Relaxed structures from a DFT study of SiCl2F2 adsorbed on Ni/Si-terminated NiSi(111)

They can include metastable forms and reference structures, such as a clean host or a free molecule. Learned potentials proposed many of the starting structures, and made any amorphous part.

A slab (Cl2F2Ni42Si49), relaxed in rev-vdW-DF2 with the first 51 atoms held:
95
Lattice="12.2077 0 0 -3.6401 9.4845 0 0 0 27.5" pbc="T T F"
Si 10.925 0.632 6
Si 5.643 3.794 6
Si 0.36 6.955 6
Ni 10.224 2.833 6.214
Ni 4.942 5.995 6.214
Ni -0.341 9.156 6.214
Si 5.426 0.475 6.349
Si 0.144 3.637 6.349
Si 7.069 6.798 6.349
Si 1.746 1.488 6.425
Si 8.671 4.65 6.425
Si 3.389 7.811 6.425
Ni 3.874 2.291 6.56
Ni -1.409 5.453 6.56
Ni 5.516 8.614 6.56
Si 8.455 1.331 6.774
Si 3.172 4.492 6.774
Si -2.11 7.654 6.774
Ni 6.365 2.25 7.511
Ni 1.083 5.412 7.511
Ni 8.008 8.573 7.511
Ni -0.119 1.743 7.78
Ni 6.806 4.905 7.78
Ni 1.523 8.066 7.78
Si 9.998 2.662 8.517
Si 4.716 5.824 8.517
Si -0.567 8.985 8.517
Ni 2.372 1.702 8.731
Ni 9.297 4.863 8.731
Ni 4.015 8.025 8.731
Si 6.102 0.357 8.942
Si 4.499 2.505 8.866
Si 0.82 3.518 8.942
Si -0.783 5.667 8.866
Si 7.745 6.68 8.942
Si 6.142 8.828 8.866
Ni 8.229 1.16 9.077
Ni 2.947 4.321 9.077
Ni -2.336 7.483 9.077
Si 0.603 0.2 9.291
Si 7.528 3.361 9.291
Si 2.246 6.522 9.291
Ni 10.721 1.119 10.028
Ni 5.438 4.28 10.028
Ni 0.156 7.441 10.028
Ni 4.236 0.612 10.296
Ni -1.046 3.773 10.296
Ni 5.879 6.934 10.296
Si 2.147 1.531 11.033
Si 9.072 4.692 11.033
Si 3.789 7.854 11.033
Ni 6.724 0.555 11.227
Ni 1.442 3.716 11.223
Ni 8.367 6.878 11.227
Si 8.86 1.343 11.414
Si 3.578 4.505 11.413
Si -1.704 7.666 11.415
Si 5.171 2.366 11.489
Si -0.112 5.526 11.49
Si 6.813 8.687 11.49
Ni 0.38 0.003 11.571
Ni 7.307 3.166 11.573
Ni 2.024 6.327 11.573
Si -0.317 2.225 11.792
Si 6.606 5.386 11.795
Si 1.325 8.547 11.793
Ni 9.764 3.138 12.544
Ni 4.481 6.3 12.545
Ni -0.804 9.462 12.548
Ni 3.284 2.617 12.858
Ni -1.999 5.779 12.857
Ni 4.928 8.938 12.857
Si 6.558 0.291 13.634
Si 1.271 3.458 13.628
Si 8.195 6.619 13.633
Ni 5.721 2.53 13.718
Ni 0.434 5.692 13.719
Ni 7.358 8.852 13.72
Si 0.924 0.041 13.93
Si 7.856 3.208 13.937
Si 2.57 6.361 13.938
Si 9.495 1.246 14.03
Ni -0.501 1.868 13.985
Si 4.211 4.406 14.032
Ni 6.423 5.029 13.988
Si -1.071 7.567 14.033
Ni 1.142 8.188 13.986
Si 4.208 0.909 14.219
Si -1.086 4.074 14.235
Si 5.838 7.232 14.238
F 2.014 3.423 16.877
F 2.227 0.875 16.994
Si 1.643 2.147 17.742
Cl -0.363 1.981 17.883
Cl 2.525 2.304 19.552

A slab (Cl2F2Ni42Si49), relaxed in rev-vdW-DF2 with the first 51 atoms held:
95
Lattice="12.2077 0 0 -3.6401 9.4845 0 0 0 27.5" pbc="T T F"
Si 10.925 0.632 6
Si 5.643 3.794 6
Si 0.36 6.955 6
Ni 10.224 2.833 6.214
Ni 4.942 5.995 6.214
Ni -0.341 9.156 6.214
Si 5.426 0.475 6.349
Si 0.144 3.637 6.349
Si 7.069 6.798 6.349
Si 1.746 1.488 6.425
Si 8.671 4.65 6.425
Si 3.389 7.811 6.425
Ni 3.874 2.291 6.56
Ni -1.409 5.453 6.56
Ni 5.516 8.614 6.56
Si 8.455 1.331 6.774
Si 3.172 4.492 6.774
Si -2.11 7.654 6.774
Ni 6.365 2.25 7.511
Ni 1.083 5.412 7.511
Ni 8.008 8.573 7.511
Ni -0.119 1.743 7.78
Ni 6.806 4.905 7.78
Ni 1.523 8.066 7.78
Si 9.998 2.662 8.517
Si 4.716 5.824 8.517
Si -0.567 8.985 8.517
Ni 2.372 1.702 8.731
Ni 9.297 4.863 8.731
Ni 4.015 8.025 8.731
Si 6.102 0.357 8.942
Si 4.499 2.505 8.866
Si 0.82 3.518 8.942
Si -0.783 5.667 8.866
Si 7.745 6.68 8.942
Si 6.142 8.828 8.866
Ni 8.229 1.16 9.077
Ni 2.947 4.321 9.077
Ni -2.336 7.483 9.077
Si 0.603 0.2 9.291
Si 7.528 3.361 9.291
Si 2.246 6.522 9.291
Ni 10.721 1.119 10.028
Ni 5.438 4.28 10.028
Ni 0.156 7.441 10.028
Ni 4.236 0.612 10.296
Ni -1.046 3.773 10.296
Ni 5.879 6.934 10.296
Si 2.147 1.531 11.033
Si 9.072 4.692 11.033
Si 3.789 7.854 11.033
Ni 6.723 0.555 11.228
Ni 1.441 3.716 11.224
Ni 8.367 6.878 11.227
Si 8.861 1.343 11.414
Si 3.577 4.505 11.413
Si -1.704 7.667 11.415
Si 5.171 2.366 11.488
Si -0.111 5.526 11.489
Si 6.813 8.687 11.491
Ni 0.38 0.003 11.569
Ni 7.307 3.166 11.573
Ni 2.024 6.327 11.573
Si -0.318 2.224 11.793
Si 6.607 5.386 11.795
Si 1.324 8.547 11.794
Ni 9.764 3.138 12.544
Ni 4.482 6.3 12.543
Ni -0.805 9.463 12.552
Ni 3.285 2.618 12.858
Ni -1.999 5.777 12.856
Ni 4.928 8.938 12.858
Si 6.557 0.291 13.636
Si 1.27 3.454 13.63
Si 8.196 6.62 13.633
Ni 5.722 2.53 13.717
Ni 0.436 5.691 13.716
Ni 7.357 8.853 13.721
Si 0.922 0.044 13.928
Si 7.857 3.207 13.937
Si 2.572 6.365 13.935
Si 9.494 1.246 14.032
Ni -0.504 1.869 13.985
Si 4.214 4.407 14.03
Ni 6.425 5.029 13.987
Si -1.071 7.563 14.03
Ni 1.141 8.189 13.987
Si 4.207 0.912 14.222
Si -1.085 4.074 14.235
Si 5.839 7.232 14.238
Cl 2.066 3.772 17.218
Cl 2.219 0.433 17.368
F -0.278 2.003 17.579
Si 1.246 2.094 17.996
F 1.311 2.167 19.575

A slab (Cl2F2Ni42Si49), relaxed in rev-vdW-DF2 with the first 51 atoms held:
95
Lattice="12.2077 0 0 -3.6401 9.4845 0 0 0 27.5" pbc="T T F"
Si 10.925 0.632 6
Si 5.643 3.794 6
Si 0.36 6.955 6
Ni 10.224 2.833 6.214
Ni 4.942 5.995 6.214
Ni -0.341 9.156 6.214
Si 5.426 0.475 6.349
Si 0.144 3.637 6.349
Si 7.069 6.798 6.349
Si 1.746 1.488 6.425
Si 8.671 4.65 6.425
Si 3.389 7.811 6.425
Ni 3.874 2.291 6.56
Ni -1.409 5.453 6.56
Ni 5.516 8.614 6.56
Si 8.455 1.331 6.774
Si 3.172 4.492 6.774
Si -2.11 7.654 6.774
Ni 6.365 2.25 7.511
Ni 1.083 5.412 7.511
Ni 8.008 8.573 7.511
Ni -0.119 1.743 7.78
Ni 6.806 4.905 7.78
Ni 1.523 8.066 7.78
Si 9.998 2.662 8.517
Si 4.716 5.824 8.517
Si -0.567 8.985 8.517
Ni 2.372 1.702 8.731
Ni 9.297 4.863 8.731
Ni 4.015 8.025 8.731
Si 6.102 0.357 8.942
Si 4.499 2.505 8.866
Si 0.82 3.518 8.942
Si -0.783 5.667 8.866
Si 7.745 6.68 8.942
Si 6.142 8.828 8.866
Ni 8.229 1.16 9.077
Ni 2.947 4.321 9.077
Ni -2.336 7.483 9.077
Si 0.603 0.2 9.291
Si 7.528 3.361 9.291
Si 2.246 6.522 9.291
Ni 10.721 1.119 10.028
Ni 5.438 4.28 10.028
Ni 0.156 7.441 10.028
Ni 4.236 0.612 10.296
Ni -1.046 3.773 10.296
Ni 5.879 6.934 10.296
Si 2.147 1.531 11.033
Si 9.072 4.692 11.033
Si 3.789 7.854 11.033
Ni 6.724 0.555 11.227
Ni 1.441 3.716 11.227
Ni 8.366 6.878 11.223
Si 8.861 1.344 11.415
Si 3.578 4.505 11.414
Si -1.705 7.667 11.413
Si 5.17 2.365 11.491
Si -0.112 5.527 11.489
Si 6.814 8.688 11.491
Ni 0.381 0.005 11.573
Ni 7.305 3.165 11.57
Ni 2.024 6.327 11.573
Si -0.319 2.224 11.795
Si 6.607 5.386 11.792
Si 1.324 8.548 11.795
Ni 4.481 6.3 12.545
Ni -0.802 9.461 12.543
Ni 9.761 3.14 12.55
Ni 3.284 2.616 12.858
Ni -1.998 5.779 12.856
Ni 4.927 8.939 12.857
Si 6.553 0.296 13.633
Si 1.271 3.456 13.633
Si 8.196 6.617 13.627
Ni 5.715 2.529 13.721
Ni 0.437 5.692 13.718
Ni 7.36 8.853 13.719
Si 0.928 0.042 13.937
Si 7.848 3.204 13.928
Si 2.572 6.368 13.937
Si 9.494 1.243 14.031
Ni -0.502 1.868 13.988
Si 4.211 4.407 14.031
Ni 6.423 5.029 13.983
Si -1.07 7.569 14.029
Ni 1.142 8.191 13.988
Si 4.195 0.909 14.237
Si -1.081 4.075 14.232
Si 5.84 7.234 14.236
F 8.882 3.753 17.085
Cl 9.113 6.694 17.194
F 6.698 5.02 17.537
Si 8.248 4.988 17.854
Cl 8.516 4.736 19.84

A slab (Cl2F2Ni42Si49), relaxed in rev-vdW-DF2 with the first 51 atoms held:
95
Lattice="12.2077 0 0 -3.6401 9.4845 0 0 0 27.5" pbc="T T F"
Si 10.925 0.632 6
Si 5.643 3.794 6
Si 0.36 6.955 6
Ni 10.224 2.833 6.214
Ni 4.942 5.995 6.214
Ni -0.341 9.156 6.214
Si 5.426 0.475 6.349
Si 0.144 3.637 6.349
Si 7.069 6.798 6.349
Si 1.746 1.488 6.425
Si 8.671 4.65 6.425
Si 3.389 7.811 6.425
Ni 3.874 2.291 6.56
Ni -1.409 5.453 6.56
Ni 5.516 8.614 6.56
Si 8.455 1.331 6.774
Si 3.172 4.492 6.774
Si -2.11 7.654 6.774
Ni 6.365 2.25 7.511
Ni 1.083 5.412 7.511
Ni 8.008 8.573 7.511
Ni -0.119 1.743 7.78
Ni 6.806 4.905 7.78
Ni 1.523 8.066 7.78
Si 9.998 2.662 8.517
Si 4.716 5.824 8.517
Si -0.567 8.985 8.517
Ni 2.372 1.702 8.731
Ni 9.297 4.863 8.731
Ni 4.015 8.025 8.731
Si 6.102 0.357 8.942
Si 4.499 2.505 8.866
Si 0.82 3.518 8.942
Si -0.783 5.667 8.866
Si 7.745 6.68 8.942
Si 6.142 8.828 8.866
Ni 8.229 1.16 9.077
Ni 2.947 4.321 9.077
Ni -2.336 7.483 9.077
Si 0.603 0.2 9.291
Si 7.528 3.361 9.291
Si 2.246 6.522 9.291
Ni 10.721 1.119 10.028
Ni 5.438 4.28 10.028
Ni 0.156 7.441 10.028
Ni 4.236 0.612 10.296
Ni -1.046 3.773 10.296
Ni 5.879 6.934 10.296
Si 2.147 1.531 11.033
Si 9.072 4.692 11.033
Si 3.789 7.854 11.033
Ni 6.724 0.554 11.223
Ni 1.442 3.716 11.227
Ni 8.366 6.878 11.227
Si 8.86 1.344 11.413
Si 3.579 4.505 11.415
Si -1.705 7.666 11.414
Si 5.171 2.364 11.491
Si -0.112 5.526 11.49
Si 6.813 8.689 11.489
Ni 0.381 0.004 11.573
Ni 7.306 3.166 11.573
Ni 2.023 6.326 11.57
Si -0.318 2.225 11.795
Si 6.607 5.386 11.794
Si 1.325 8.548 11.793
Ni 9.764 3.139 12.544
Ni -0.801 9.462 12.545
Ni 4.478 6.301 12.55
Ni 3.284 2.617 12.857
Ni -1.998 5.777 12.857
Ni 4.927 8.941 12.857
Si 6.553 0.294 13.629
Si 1.27 3.458 13.633
Si 8.199 6.616 13.634
Ni 5.718 2.53 13.719
Ni 0.432 5.691 13.72
Ni 7.364 8.854 13.718
Si 0.931 0.047 13.937
Si 7.853 3.203 13.936
Si 2.565 6.365 13.929
Si 9.495 1.246 14.03
Ni -0.501 1.869 13.988
Si 4.211 4.404 14.032
Ni 6.423 5.029 13.987
Si -1.072 7.568 14.029
Ni 1.14 8.191 13.985
Si 4.197 0.913 14.237
Si -1.087 4.071 14.238
Si 5.847 7.236 14.225
F 3.799 6.997 17.039
Cl 7.415 0.459 17.197
Cl 1.127 7.981 17.825
Si 3.136 8.156 17.897
F 3.629 7.978 19.391

A slab (Cl2F2Ni42Si49), relaxed in rev-vdW-DF2 with the first 51 atoms held:
95
Lattice="12.2077 0 0 -3.6401 9.4845 0 0 0 27.5" pbc="T T F"
Si 10.925 0.632 6
Si 5.643 3.794 6
Si 0.36 6.955 6
Ni 10.224 2.833 6.214
Ni 4.942 5.995 6.214
Ni -0.341 9.156 6.214
Si 5.426 0.475 6.349
Si 0.144 3.637 6.349
Si 7.069 6.798 6.349
Si 1.746 1.488 6.425
Si 8.671 4.65 6.425
Si 3.389 7.811 6.425
Ni 3.874 2.291 6.56
Ni -1.409 5.453 6.56
Ni 5.516 8.614 6.56
Si 8.455 1.331 6.774
Si 3.172 4.492 6.774
Si -2.11 7.654 6.774
Ni 6.365 2.25 7.511
Ni 1.083 5.412 7.511
Ni 8.008 8.573 7.511
Ni -0.119 1.743 7.78
Ni 6.806 4.905 7.78
Ni 1.523 8.066 7.78
Si 9.998 2.662 8.517
Si 4.716 5.824 8.517
Si -0.567 8.985 8.517
Ni 2.372 1.702 8.731
Ni 9.297 4.863 8.731
Ni 4.015 8.025 8.731
Si 6.102 0.357 8.942
Si 4.499 2.505 8.866
Si 0.82 3.518 8.942
Si -0.783 5.667 8.866
Si 7.745 6.68 8.942
Si 6.142 8.828 8.866
Ni 8.229 1.16 9.077
Ni 2.947 4.321 9.077
Ni -2.336 7.483 9.077
Si 0.603 0.2 9.291
Si 7.528 3.361 9.291
Si 2.246 6.522 9.291
Ni 10.721 1.119 10.028
Ni 5.438 4.28 10.028
Ni 0.156 7.441 10.028
Ni 4.236 0.612 10.296
Ni -1.046 3.773 10.296
Ni 5.879 6.934 10.296
Si 2.147 1.531 11.033
Si 9.072 4.692 11.033
Si 3.789 7.854 11.033
Ni 6.723 0.556 11.228
Ni 1.442 3.716 11.224
Ni 8.367 6.878 11.227
Si 8.861 1.343 11.414
Si 3.578 4.505 11.414
Si -1.704 7.666 11.416
Si 5.171 2.367 11.487
Si -0.112 5.526 11.489
Si 6.814 8.687 11.49
Ni 0.38 0.003 11.57
Ni 7.307 3.166 11.573
Ni 2.024 6.327 11.573
Si -0.317 2.224 11.793
Si 6.607 5.386 11.795
Si 1.325 8.547 11.793
Ni 9.765 3.138 12.544
Ni 4.481 6.3 12.544
Ni -0.805 9.462 12.55
Ni 3.285 2.618 12.858
Ni -1.999 5.778 12.857
Ni 4.929 8.938 12.858
Si 6.56 0.289 13.636
Si 1.271 3.457 13.628
Si 8.196 6.618 13.633
Ni 5.723 2.529 13.716
Ni 0.435 5.69 13.717
Ni 7.358 8.852 13.72
Si 0.923 0.042 13.929
Si 7.858 3.208 13.936
Si 2.571 6.36 13.937
Si 9.496 1.246 14.032
Ni -0.501 1.868 13.985
Si 4.213 4.405 14.032
Ni 6.424 5.028 13.988
Si -1.07 7.565 14.033
Ni 1.142 8.187 13.986
Si 4.211 0.909 14.213
Si -1.085 4.072 14.235
Si 5.839 7.231 14.237
F 1.958 3.603 16.883
Cl 2.325 0.71 17.335
F -0.135 2.326 17.634
Si 1.428 2.454 17.839
Cl 1.814 2.965 19.754
